Relaxed surfaces of Rb2TeO3 (P-3)

Miller indices refer to the conventional cell with roughly a = 6.5 Å, c = 7.5 Å. A slab's termination, or an adsorbate's site, needn't be the most stable one. Unless it was free, the lattice is the bulk crystal's, which may come from another functional.

A (0001) slab (24 O, 16 Rb and 8 Te atoms), relaxed in r2SCAN:
48
Lattice="6.5303 0 0 0 11.3108 0 0 0 30.7952" pbc="T T F"
Rb 6.489 11.218 8.026
Te 3.234 9.317 9.029
Te 6.496 3.794 9.124
O 2.266 10.852 9.448
O 6.035 2.03 9.542
O 4.91 9.712 9.754
O 1.487 4.004 10.153
O 5.291 4.721 10.183
O 2.561 8.132 10.276
Rb 3.371 2.016 10.6
Rb 6.401 7.361 10.774
Rb 3.154 5.686 11.618
Rb 0.107 11.247 11.574
Rb 0.006 3.644 12.708
Rb 3.274 9.544 12.686
O 4.667 0.851 13.332
O 1.834 1.258 13.311
O 3.619 3.516 13.436
O 0.991 6.281 13.437
O 0.444 9.109 13.399
O 4.811 7.23 13.454
Te 3.357 1.847 14.203
Te 6.451 7.55 14.273
Rb 3.161 5.668 15.385
Rb 0.104 11.298 15.411
Te 3.345 9.417 16.523
Te 6.439 3.808 16.592
O 4.984 9.736 17.341
O 6.177 2.139 17.359
O 2.822 7.857 17.396
O 2.274 10.685 17.359
O 1.431 4.398 17.485
O 5.128 4.804 17.463
Rb 3.26 2.011 18.087
Rb 6.522 7.422 18.109
Rb 3.159 5.719 19.221
Rb 0.111 11.281 19.177
Rb 3.395 9.605 20.021
Rb 6.424 3.64 20.195
O 0.704 8.834 20.519
O 4.504 0.934 20.612
O 1.778 1.652 20.642
O 4.885 7.254 21.041
O 3.76 3.626 21.254
O 1 6.114 21.347
Te 3.299 1.861 21.671
Te 0.031 7.65 21.766
Rb 3.306 5.748 22.769

A (0001) slab (12 O, 8 Rb and 4 Te atoms), relaxed in r2SCAN with the first 10 atoms held:
24
Lattice="6.5303 0 0 -3.2651 5.6554 0 0 0 29.6704" pbc="T T F"
O 4.408 0.686 12.301
O 1.656 1.495 12.301
O 3.732 3.474 12.301
Te 3.265 1.885 13.148
Rb 0 0 14.273
Te 0 3.77 15.398
O -0.467 2.181 16.245
O 1.61 4.16 16.245
O -1.143 4.969 16.245
Rb 3.265 1.885 17.042
Te 0 3.77 7.999
O -0.598 2.253 8.878
O 1.613 4.011 8.878
O -1.014 5.047 8.878
Rb 3.265 1.885 9.437
Rb 0 0 10.283
Rb 0 3.77 11.399
Rb 0 0 17.821
Rb 0 3.77 18.84
O 4.421 0.686 19.844
O 1.649 1.484 19.844
O 3.726 3.485 19.844
Te 3.265 1.885 20.672
Rb 0 0 21.479

A (01-11) slab (36 O, 24 Rb and 12 Te atoms), relaxed in r2SCAN with the first 26 atoms held:
72
Lattice="9.9051 0 0 4.3053 12.3306 0 0 0 29.412" pbc="T T F"
Rb 7.105 0.978 12.454
Rb 9.258 7.143 12.454
O 11.666 5.807 13.132
O 13.819 11.973 13.132
Rb 9.976 3.434 13.378
Rb 12.129 9.599 13.378
Te 3.46 5.709 13.885
Te 5.612 11.874 13.885
O 7.633 5.462 14.06
O 9.786 11.627 14.06
O 1.423 1.208 14.708
Rb 4.305 1.955 14.706
O 7.188 2.702 14.704
O 3.576 7.373 14.708
Rb 6.458 8.121 14.706
O 9.34 8.868 14.704
O 3.13 4.614 15.352
O 5.283 10.779 15.352
Te 7.304 4.367 15.527
Te 9.456 10.532 15.527
Rb 8.54 0.477 16.034
Rb 10.692 6.642 16.034
O 9.002 4.268 16.28
O 11.155 10.434 16.28
Rb 1.505 2.933 16.958
Rb 3.658 9.098 16.958
Rb 7.137 11.24 8.029
O 7.396 4.231 8.692
O 9.277 9.843 8.745
Rb 5.824 1.883 9.028
Rb 7.674 7.327 9.036
Te 11.069 9.903 9.25
Te 9.073 3.808 9.354
O 5.558 9.846 9.63
O 2.778 0.851 9.861
O 3.599 3.647 9.855
O 11.213 11.644 9.918
Rb 2.329 6.174 10.214
Rb 9.774 0.004 10.274
O 9.427 5.365 10.307
O 5.048 7.077 10.333
O 8.581 2.627 10.721
O 11.009 8.917 10.827
Te 2.968 2.331 10.986
Te 5.208 8.756 11.101
Rb 6.171 4.687 11.39
Rb 8.559 10.978 11.516
O 4.579 1.896 11.819
O 6.916 8.608 11.828
O 3.847 1.468 17.584
O 6.184 8.179 17.593
Rb 6.51 11.428 17.896
Rb 4.593 5.388 18.022
Te 5.555 1.32 18.311
Te 7.795 7.744 18.426
O 9.66 1.159 18.585
O 12.088 7.449 18.691
O 5.716 2.999 19.079
O 11.241 4.71 19.105
Rb 10.894 10.072 19.138
Rb 8.435 3.902 19.198
O 3.855 10.762 19.494
O 7.164 6.429 19.557
O 7.986 9.225 19.551
O 5.205 0.23 19.782
Te 11.596 6.268 20.058
Te 9.599 0.173 20.162
Rb 3.09 2.749 20.376
Rb 4.939 8.193 20.384
O 1.487 0.233 20.667
O 3.368 5.845 20.72
Rb 7.932 11.166 21.383

A (10-12) slab (24 O, 16 Rb and 8 Te atoms), relaxed in r2SCAN:
48
Lattice="6.5303 0 0 0 13.5426 0 0 0 28.8991" pbc="T T F"
Rb 6.528 12.098 8.228
Te 0.064 8.02 8.619
O 5.572 9.566 8.787
O 0.147 1.213 9.425
O 1.628 8.63 9.407
Rb 6.465 4.022 9.823
Rb 3.334 10.756 9.911
O 5.929 6.927 9.98
O 5.157 12.706 10.733
O 1.405 12.546 10.797
Te 0.075 0.291 11.031
Rb 3.28 7.04 11.043
Rb 0.017 9.969 11.631
O 1.983 4.445 11.744
Te 3.224 3.052 11.761
O 4.787 3.999 12.136
O 3.756 9.972 12.509
Rb 6.504 6.192 12.796
Rb 3.347 12.901 12.945
O 2.873 2.302 13.427
O 1.587 8.361 13.485
O 4.305 7.54 13.921
Te 3.225 9.05 14.031
Rb 6.53 2.573 14.135
Rb 3.266 4.991 14.764
Te 0.041 12.056 14.868
O 5.491 0.024 14.979
O 1.678 12.745 15.414
O 0.392 5.262 15.472
Rb 6.449 8.205 15.955
Rb 3.292 1.371 16.103
O 6.04 11.134 16.39
O 5.008 3.565 16.763
Te 0.041 4.512 17.138
O 1.282 3.119 17.155
Rb 3.248 11.138 17.268
Rb 6.515 0.524 17.856
Te 3.19 7.273 17.868
O 1.86 8.561 18.102
O 4.638 8.401 18.167
O 3.867 0.637 18.919
Rb 6.462 10.35 18.988
Rb 3.33 3.542 19.077
O 3.118 6.351 19.475
O 1.637 12.477 19.493
O 4.224 11.54 20.112
Te 3.201 13.087 20.28
Rb 3.267 9.009 20.671
